Relaxed surfaces of BiCrO3 (Pnma)

Miller indices refer to the conventional cell with roughly a = 5.6 Å, b = 7.7 Å, c = 5.4 Å. A slab's termination, or an adsorbate's site, needn't be the most stable one. Unless it was free, the lattice is the bulk crystal's, which may come from another functional.

A (100) slab (8 Bi, 8 Cr and 24 O atoms), relaxed in r2SCAN+U:
40
Lattice="5.4047 0 0 0 7.7416 0 0 0 25.0854" pbc="T T F"
O 1.729 4.046 7.422
O 1.729 7.566 7.421
Bi 2.683 1.936 7.893
O 4.955 5.806 8.206
Cr 0.157 3.934 8.448
Cr 0.157 7.678 8.448
O 0.605 1.935 8.497
Bi 2.708 5.807 8.489
O 3.744 0.449 9.423
O 3.744 3.422 9.423
O 0.987 4.157 10.109
O 0.987 7.455 10.109
Bi 5.264 1.935 10.861
O 3.134 5.806 10.954
Cr 2.664 0.009 11.116
Cr 2.664 3.862 11.116
O 2.199 1.935 11.307
Bi 5.35 5.805 11.487
O 4.294 0.308 12.269
O 4.294 3.565 12.268
O 1.591 4.178 12.816
O 1.592 7.436 12.817
Bi 2.647 1.934 13.598
O 4.901 5.806 13.779
Cr 5.366 3.88 13.97
Cr 5.366 7.732 13.97
O 0.432 1.935 14.131
Bi 2.562 5.806 14.224
O 3.689 0.286 14.976
O 3.689 3.584 14.976
O 1.042 4.319 15.663
O 1.042 7.293 15.663
Cr 2.859 0.063 16.638
Bi 0.005 1.936 16.596
Cr 2.859 3.807 16.637
O 3.307 5.806 16.588
O 2.253 1.935 16.879
Bi 5.386 5.806 17.193
O 4.431 0.176 17.664
O 4.431 3.696 17.664

A (010) slab (8 Bi, 8 Cr and 24 O atoms), relaxed in r2SCAN+U with the first 14 atoms held:
40
Lattice="5.4047 0 0 0 5.5737 0 0 0 28.3361" pbc="T T F"
O 3.783 1.132 12.708
O 4.324 3.919 12.708
Cr 0 0 13.036
Cr 2.702 2.787 13.036
O 1.08 1.654 13.365
O 1.622 4.441 13.365
Bi 2.661 0.266 14.972
O 3.177 2.655 14.972
Bi 0.042 3.053 14.972
O 4.93 5.442 14.972
O 1.08 1.654 16.579
O 1.622 4.441 16.579
Cr 0 0 16.907
Cr 2.702 2.787 16.907
O 3.216 2.567 7.215
O 4.891 5.354 7.215
Bi 2.764 0.347 7.343
Bi 5.343 3.134 7.343
O 1.072 1.631 8.704
O 1.631 4.418 8.704
Cr 2.701 2.766 9.114
Cr 0.002 5.553 9.114
O 3.651 0.969 9.279
O 4.456 3.756 9.279
O 0.451 0.119 11.057
O 2.251 2.905 11.057
Bi 0.017 2.484 11.304
Bi 2.686 5.27 11.304
O 3.706 1.05 17
O 4.401 3.837 17
O 0.353 0.141 18.823
O 2.349 2.929 18.822
Bi 5.383 2.569 19.12
Bi 2.723 5.356 19.12
O 3.89 1.254 20.474
O 4.217 4.041 20.474
Cr 2.645 2.781 20.692
Cr 0.057 5.568 20.692
O 1.113 1.641 20.859
O 1.588 4.428 20.859

A (001) slab (8 Bi, 8 Cr and 24 O atoms), relaxed in r2SCAN+U:
40
Lattice="5.5737 0 0 0 7.7416 0 0 0 24.7276" pbc="T T F"
O 3.868 4.144 7.504
O 3.868 7.468 7.504
Bi 2.895 1.935 7.855
O 5.065 1.935 8.129
Bi 2.634 5.806 8.146
Cr 5.419 0.023 8.505
Cr 5.419 3.848 8.505
O 0.141 5.806 8.823
O 1.76 0.463 9.294
O 1.76 3.408 9.294
O 4.578 0.225 10.147
O 4.578 3.646 10.147
O 2.906 5.806 10.34
Cr 2.825 0.015 10.974
Bi 0.377 1.935 10.998
Cr 2.825 3.856 10.974
Bi 5.336 5.806 11.085
O 2.731 1.935 11.499
O 1.162 4.2 12.06
O 1.162 7.412 12.06
O 3.949 4.2 12.668
O 3.949 7.412 12.668
O 5.518 1.935 13.229
Bi 2.549 5.806 13.643
Bi 3.163 1.935 13.73
Cr 0.038 0.015 13.754
Cr 0.038 3.856 13.754
O 0.119 5.806 14.388
O 1.791 0.225 14.581
O 1.791 3.646 14.581
O 4.546 0.462 15.434
O 4.546 3.408 15.434
O 2.928 5.806 15.905
Cr 2.632 0.023 16.222
Cr 2.632 3.848 16.222
O 2.278 1.936 16.599
Bi 5.421 5.806 16.581
Bi 0.108 1.936 16.872
O 1.081 4.144 17.224
O 1.082 7.468 17.224

A (101) slab (12 Bi, 12 Cr and 36 O atoms), relaxed in r2SCAN+U with the first 26 atoms held:
60
Lattice="7.7416 0 0 0 7.7638 0 0 0 26.1258" pbc="T T F"
Bi 5.806 5.864 10.967
O 4.199 0.197 11.136
O 7.413 0.197 11.136
O 0.328 3.327 11.11
O 3.542 3.327 11.11
Bi 1.935 1.599 11.338
Bi 1.935 5.423 11.279
O 1.935 7.289 12.631
O 4.199 5.583 12.687
O 7.413 5.583 12.687
O 5.806 3.218 12.814
Cr 0 3.643 13.063
Cr 3.871 3.643 13.063
Cr 0 7.525 13.063
Cr 3.871 7.525 13.063
O 1.935 4.068 13.312
O 0.328 1.703 13.439
O 3.542 1.703 13.439
O 5.806 7.761 13.495
Bi 5.806 1.863 14.847
Bi 5.806 5.687 14.788
O 4.199 3.959 15.016
O 7.413 3.959 15.016
O 0.328 7.089 14.99
O 3.542 7.089 14.99
Bi 1.935 1.422 15.159
O 3.316 7.448 7.306
O 0.557 7.45 7.306
Bi 1.94 1.469 7.512
Bi 1.935 5.821 7.538
O 4.117 1.846 8.812
O 7.491 1.846 8.817
O 1.935 3.445 8.796
O 5.806 7.287 9.126
Cr 3.931 7.657 9.14
Cr 7.682 7.658 9.139
Cr 0.023 3.671 9.277
Cr 3.847 3.671 9.277
O 0.449 5.675 9.339
O 3.422 5.675 9.34
O 1.935 0.383 9.417
O 5.806 4.008 9.557
Bi 5.807 1.809 10.72
Bi 1.934 5.477 15.406
O 1.936 3.278 16.569
O 5.806 6.903 16.709
O 4.32 1.611 16.786
O 7.292 1.611 16.787
Cr 3.894 3.615 16.849
Cr 7.719 3.615 16.849
O 1.935 -0.001 16.999
Cr 0.06 7.392 16.987
Cr 3.81 7.393 16.986
O 5.807 3.841 17.33
O 0.251 5.44 17.309
O 3.624 5.44 17.314
Bi 5.807 1.465 18.588
Bi 5.802 5.817 18.614
O 4.426 7.602 18.82
O 7.184 7.599 18.82

A (101) slab (36 Bi, 36 Cr and 108 O atoms), relaxed in r2SCAN+U with the first 78 atoms held:
180
Lattice="7.7638 0 0 0 23.2247 0 0 0 26.1599" pbc="T T F"
Bi 5.687 1.935 11.11
Bi 5.687 9.677 11.11
Bi 5.687 17.419 11.11
Bi 1.863 1.935 11.17
Bi 1.863 9.677 11.17
Bi 1.863 17.419 11.17
O 3.959 0.328 11.338
O 3.959 3.542 11.338
O 7.089 4.199 11.313
O 7.089 7.413 11.313
O 3.959 8.07 11.338
O 3.959 11.284 11.338
O 7.089 11.941 11.313
O 7.089 15.155 11.313
O 3.959 15.812 11.338
O 3.959 19.026 11.338
O 7.089 19.682 11.313
O 7.089 22.896 11.313
Bi 1.422 5.806 11.481
Bi 5.362 5.806 11.541
Bi 1.422 13.548 11.481
Bi 5.362 13.548 11.541
Bi 1.422 21.289 11.481
Bi 5.362 21.289 11.541
O 3.288 5.806 12.833
O 3.288 13.548 12.833
O 3.288 21.289 12.833
O 1.581 0.328 12.889
O 1.581 3.542 12.889
O 1.581 8.07 12.889
O 1.581 11.284 12.889
O 1.581 15.812 12.889
O 1.581 19.026 12.889
O 6.981 1.935 13.016
O 6.981 9.677 13.016
O 6.981 17.419 13.016
Cr 3.524 0 13.265
Cr 7.405 0 13.265
Cr 3.524 3.871 13.265
Cr 7.405 3.871 13.265
Cr 3.524 7.742 13.265
Cr 7.405 7.742 13.265
Cr 3.524 11.612 13.265
Cr 7.405 11.612 13.265
Cr 3.524 15.483 13.265
Cr 7.405 15.483 13.265
Cr 3.524 19.354 13.265
Cr 7.405 19.354 13.265
O 0.067 5.806 13.514
O 0.067 13.548 13.514
O 0.067 21.289 13.514
O 5.466 4.199 13.642
O 5.466 7.413 13.642
O 5.466 11.941 13.642
O 5.466 15.155 13.642
O 5.466 19.682 13.642
O 5.466 22.896 13.642
O 3.759 1.935 13.698
O 3.759 9.677 13.698
O 3.759 17.419 13.698
Bi 1.685 1.935 14.99
Bi 5.625 1.935 15.05
Bi 1.685 9.677 14.99
Bi 5.625 9.677 15.05
Bi 1.685 17.419 14.99
Bi 5.625 17.419 15.05
O 7.722 0.328 15.218
O 7.722 3.542 15.218
O 3.088 4.199 15.193
O 3.088 7.413 15.193
O 7.722 8.07 15.218
O 7.722 11.284 15.218
O 3.088 11.941 15.193
O 3.088 15.155 15.193
O 7.722 15.812 15.218
O 7.722 19.026 15.218
O 3.088 19.682 15.193
O 3.088 22.896 15.193
Bi 1.958 17.234 7.143
Bi 1.76 9.564 7.175
Bi 6.215 1.988 7.348
O 3.167 15.27 7.436
Bi 6.164 17.447 7.391
O 3.471 22.768 7.44
O 0.003 0.329 7.467
O 7.692 3.459 7.474
O 3.604 4.403 7.456
Bi 1.759 5.493 7.496
O 0.476 11.277 7.539
O 3.397 12.094 7.488
O 0.176 16.016 7.51
O 0.183 18.71 7.544
O 3.431 19.774 7.458
Bi 4.987 21.245 7.504
Bi 1.367 21.848 7.525
O 3.209 7.192 7.582
O 0.404 8.083 7.575
Bi 5.326 6.132 7.695
Bi 5.378 13.201 7.688
Bi 1.626 13.376 7.696
O 7.214 5.81 8.948
O 5.536 7.968 8.936
O 5.596 11.418 8.883
O 7.264 13.544 8.916
O 5.623 15.953 8.916
O 5.625 18.899 8.935
O 7.334 21.268 8.881
O 5.602 0.488 9.021
O 3.018 9.687 9.03
O 3.05 17.43 8.992
O 5.608 3.335 9.06
Cr 3.661 0.107 9.328
O 3.174 1.945 9.26
Cr 3.686 3.808 9.308
Cr 7.509 3.889 9.337
Cr 3.639 11.571 9.347
Cr 3.621 15.516 9.294
Cr 3.602 19.346 9.341
Cr 7.472 0.006 9.393
Cr 3.584 7.739 9.398
Cr 7.536 7.75 9.355
Cr 7.54 11.574 9.351
Cr 7.549 15.478 9.394
Cr 7.592 19.359 9.385
O 1.732 4.441 9.474
O 4.213 13.606 9.466
O 4.243 21.274 9.52
O 1.714 22.759 9.503
O 4.224 5.785 9.592
O 1.746 12.109 9.655
O 1.717 15.032 9.678
O 1.729 19.65 9.843
O 7.76 1.931 9.885
O 7.741 9.695 9.901
O 7.758 17.392 9.923
O 1.694 7.48 9.965
Bi 1.394 5.753 15.458
Bi 5.254 5.892 15.454
Bi 1.397 13.694 15.593
Bi 5.287 13.685 15.564
Bi 5.271 21.11 15.575
Bi 1.4 21.18 15.634
O 5.373 7.881 16.698
O 5.376 11.383 16.734
O 5.371 15.675 16.701
O 5.368 19.163 16.685
O 7.154 5.82 16.765
O 3.141 17.408 16.76
O 7.13 13.522 16.878
O 7.119 21.303 16.872
Cr 3.428 7.687 17.042
Cr 7.317 7.771 17.045
Cr 7.277 11.608 17.036
Cr 3.482 11.705 17.017
Cr 3.374 15.527 17.04
Cr 3.355 19.298 17.04
O 5.392 0.268 17.095
Cr 7.428 3.852 17.088
Cr 3.323 3.962 17.074
O 3.15 9.67 17.124
Cr 7.383 15.631 17.1
Cr 7.394 19.205 17.096
Cr 3.318 23.101 17.06
Cr 7.446 23.21 17.082
O 3.376 1.962 17.2
O 5.386 3.658 17.152
O 1.481 4.189 17.329
O 3.696 5.832 17.263
O 3.734 13.555 17.266
O 1.494 15.172 17.326
O 1.491 19.646 17.339
O 3.72 21.256 17.264
O 1.491 22.947 17.383
O 7.46 17.415 17.476
O 1.476 7.717 17.598
O 7.43 9.656 17.633
O 1.475 11.635 17.607
O 7.326 1.967 17.671
Bi 5.278 1.919 18.42
Bi 1.546 9.721 18.604
